Relaxed surfaces of TmRuSi (P4/nmm)

Miller indices refer to the conventional cell with roughly a = 4.2 Å, c = 6.2 Å. A slab's termination, or an adsorbate's site, needn't be the most stable one. Unless it was free, the lattice is the bulk crystal's, which may come from another functional.

A (001) slab with N added as an adsorbate (NRu8Si8Tm8), relaxed in RPBE with the first 14 atoms held:
25
Lattice="4.2214 4.2214 0 -4.2214 4.2214 0 0 0 25.8618" pbc="T T F"
Tm 1.055 1.055 6.491
Tm 1.055 5.277 6.491
Si -1.055 3.166 7.187
Si 3.166 3.166 7.187
Ru -1.055 1.055 8.436
Ru -3.166 3.166 8.436
Ru 1.055 3.166 8.436
Ru -1.055 5.277 8.436
Si 1.055 1.055 9.715
Si 1.055 5.277 9.715
Tm -1.055 3.166 10.533
Tm 3.166 3.166 10.533
Tm 1.055 1.055 12.828
Tm 1.055 5.277 12.828
Si -1.067 3.227 13.658
Si -1.067 7.326 13.658
Ru 3.114 5.277 14.772
Ru 1.036 3.157 14.914
Ru 1.036 7.396 14.914
Ru -1.101 5.277 15.003
Si 1.043 1.055 16.126
Si 1.022 5.277 16.089
Tm -0.89 2.919 17.021
Tm 3.331 3.413 17.021
N 0.124 1.055 17.651

A (001) slab with N added as an adsorbate (NRu8Si8Tm8), relaxed in RPBE with the first 14 atoms held:
25
Lattice="4.2214 4.2214 0 -4.2214 4.2214 0 0 0 25.8618" pbc="T T F"
Tm 1.055 1.055 6.491
Tm 1.055 5.277 6.491
Si -1.055 3.166 7.187
Si 3.166 3.166 7.187
Ru -1.055 1.055 8.436
Ru -3.166 3.166 8.436
Ru 1.055 3.166 8.436
Ru -1.055 5.277 8.436
Si 1.055 1.055 9.715
Si 1.055 5.277 9.715
Tm -1.055 3.166 10.533
Tm 3.166 3.166 10.533
Tm 1.055 1.055 12.828
Tm 1.055 5.277 12.828
Si 3.125 3.125 13.645
Si -1.038 3.184 13.661
Ru 3.14 5.255 14.836
Ru 1.034 7.361 14.836
Ru 1.044 3.137 14.949
Ru -1.084 5.265 14.949
Si 1.057 1.057 16.13
Si 1.034 5.256 16.097
Tm -1.125 3.096 16.924
Tm 3.388 3.388 17.09
N 0.625 0.625 17.753
